Relaxed structures from a DFT study of interstitial C in a stack of amorphous HfO2 between Ru(0001) electrodes

They can include metastable forms and reference structures, such as a clean host or a free molecule. Learned potentials proposed many of the starting structures, and made any amorphous part.

A periodic cell (CHf43O86Ru75), relaxed in r2SCAN:
205
Lattice="9.7515 0 0 0.3751 9.7442 0 0.8912 0.2495 27.3937" pbc="T T T"
Ru 9.457 0.269 0.034
Ru 2.303 0.916 0.044
Ru 7.566 2.232 0.04
Ru 5.748 4.115 0.008
Ru 9.067 7.338 0.023
Ru 1.926 8.073 0.001
Ru 0.396 2.779 0.109
Ru 8.301 4.75 0.053
Ru 3.824 0.434 2.047
Ru 6.437 1.085 2.037
Ru 4.566 3.05 2.028
Ru 2.695 5.015 1.99
Ru 5.312 5.668 2.006
Ru 7.931 6.285 2.043
Ru 0.819 6.93 2.028
Ru 3.454 7.589 2
Ru 6.08 8.243 1.993
Ru 9.071 1.729 2.12
Ru 1.943 2.393 2.14
Ru 7.2 3.679 2.128
Ru 9.827 4.352 2.111
Ru 8.684 8.881 2.054
Ru 1.573 9.537 2.056
Ru 9.433 0.207 4.219
Ru 2.326 0.868 4.195
Ru 4.951 1.516 4.185
Ru 7.57 2.157 4.195
Ru 0.446 2.821 4.219
Ru 3.071 3.511 4.188
Ru 5.686 4.16 4.173
Ru 8.325 4.783 4.214
Ru 1.224 5.437 4.199
Ru 3.824 6.074 4.164
Ru 6.433 6.727 4.192
Ru 9.076 7.377 4.201
Ru 1.951 8.019 4.199
Ru 4.581 8.666 4.186
Ru 7.19 9.309 4.195
Ru 3.786 0.399 6.329
Ru 6.467 1.078 6.323
Ru 1.952 2.388 6.327
Ru 4.584 3.052 6.261
Ru 7.16 3.676 6.32
Ru 9.82 4.337 6.341
Ru 2.7 5.008 6.342
Ru 7.948 6.264 6.341
Ru 3.446 7.58 6.323
Ru 1.54 9.531 6.343
Ru 9.078 1.729 6.366
Ru 5.321 5.634 6.383
Ru 0.808 6.938 6.362
Ru 6.046 8.238 6.358
Ru 8.677 8.878 6.378
Ru 4.919 1.525 8.338
Ru 2.278 0.877 8.427
Ru 7.555 2.174 8.364
Ru 0.534 2.814 8.376
Ru 3.127 3.462 8.356
Ru 8.314 4.677 8.391
Ru 1.196 5.429 8.446
Ru 6.495 6.734 8.433
Ru 9.063 7.325 8.402
Ru 1.948 8.054 8.367
Ru 4.529 8.658 8.444
Ru 7.102 9.39 8.43
Ru 9.414 0.167 8.496
Ru 5.684 4.089 8.487
Ru 3.815 6.096 8.484
C 4.543 2.836 9.774
O 1.614 2.084 10.208
O 8.732 3.536 10.307
O 7.59 7.105 10.356
O 6.527 0.244 10.541
O 1.199 5.347 10.619
O 9.217 0.176 10.84
O 3.657 5.949 10.774
Hf 2.103 7.366 10.92
Hf 4.551 0.202 11.036
Hf 8.844 5.526 10.994
O 4.362 2.457 11.088
Hf 2.612 3.918 11.091
Hf 5.634 6.316 11.105
Hf 9.648 2.067 11.291
Hf 8.131 8.735 11.574
O 6.956 4.937 11.669
O 9.899 7.384 11.669
O 2.975 9.074 11.672
O 5.772 8.195 11.904
O 1.175 3.265 12.315
O 3.511 4.23 12.89
O 9.19 4.94 12.983
O 4.366 0.659 13.061
O 2.253 6.999 13.111
O 7.981 7.088 13.138
O 5.331 6.086 13.225
O 9.13 1.81 13.343
O 7.583 9.515 13.436
O 6.25 3.124 13.744
Hf 7.231 4.82 13.742
Hf 2.831 9.441 13.727
Hf 4.376 2.58 13.823
Hf 10.044 6.7 13.756
O 2.222 1.672 13.935
Hf 6.249 7.919 13.981
Hf 3.555 5.904 14.289
Hf 0.77 3.032 14.356
O 10.451 8.815 14.362
O 4.279 8.15 14.533
O 1.484 5.047 14.588
Hf 8.392 0.635 14.842
O 6.774 6.209 15.206
O 8.615 3.953 15.269
O 4.201 4.264 15.299
O 4.381 1.65 15.687
O 9.576 6.661 15.805
O 6.44 8.684 15.907
O 2.671 9.54 15.858
O 9.849 1.636 15.993
O 2.641 6.802 16.118
O 7.28 1.578 16.22
O 1.923 3.177 16.282
Hf 1.15 8.389 16.526
O 8.871 8.977 16.492
Hf 4.643 9.499 16.468
Hf 1.351 5.172 16.675
Hf 7.626 7.113 16.788
Hf 4.015 3.204 16.995
Hf 7.959 3.4 17.064
O 5.937 3.612 17.692
O 5.347 6.558 17.678
Hf 0.993 1.976 17.844
O 3.094 4.834 17.842
O 7.862 5.393 17.862
Hf 7.457 0.317 17.965
O 5.49 0.693 17.982
O 9.935 3.996 17.951
O 1.073 6.743 18.057
O 3.855 8.809 18.139
O 1.08 9.663 18.172
O 3.023 1.846 18.268
Hf 3.362 6.848 18.383
O 8.516 1.998 18.491
O 7.501 8.143 18.528
Hf 6.023 5.235 18.993
Hf 4.345 0.807 19.668
Hf 9.611 5.511 19.732
O 4.32 6.07 20.047
O 2.451 7.593 20.058
O 8.639 9.778 20.073
O 7.353 6.165 20.232
Hf 1.04 9.032 20.205
O 1.576 4.839 20.306
O 10.423 1.605 20.4
O 8.476 3.961 20.377
O 9.526 7.451 20.433
O 5.555 8.771 20.406
O 6.164 1.464 20.628
O 5.637 4.088 20.648
Hf 7.48 8.127 20.717
Hf 8.355 2.011 20.827
O 3.217 9.751 20.787
O 3.625 2.48 20.883
Hf 3.251 4.566 21.308
Hf 4.035 7.795 21.396
Hf 7.036 5.04 21.98
Hf 2.027 1.46 22.071
Hf 5.342 2.431 22.239
O 5.918 6.875 22.184
O 1.244 9.303 22.209
O 2.976 6.247 22.427
O 7.328 3.042 22.457
O 8.899 5.68 22.461
O 2.04 3.455 22.704
O 7.74 8.603 22.748
O 8.893 1.296 22.753
O 4.79 4.257 22.924
O 3.987 1.16 23.001
O 4.082 8.347 23.373
Hf 9.462 9.121 23.583
O 6.97 5.337 24.091
O 10.396 7.399 24.057
Hf 6.197 7.467 24.141
O 1.723 1.28 24.15
Hf 2.664 6.897 24.309
Hf 8.006 2.233 24.379
O 6.001 2.358 24.417
Hf 9.147 5.791 24.412
O 9.375 3.686 24.456
Hf 1.655 3.251 24.73
Hf 3.545 0.242 24.758
Hf 5.351 4.291 24.955
O 4.614 6.295 25.036
O 1.609 5.328 25.062
O 8.485 0.429 25.194
O 7.96 7.365 25.182
O 3.576 3.47 25.294
O 5.692 9.095 25.252
O 2.616 8.59 25.393
Ru 2.007 5.629 27.319
Ru 4.705 6.31 27.28
Ru 7.42 6.975 27.281
Ru 5.498 8.963 27.331
Ru 8.144 9.635 27.329
Ru 5.852 1.817 27.365
Ru 3.882 3.684 27.379
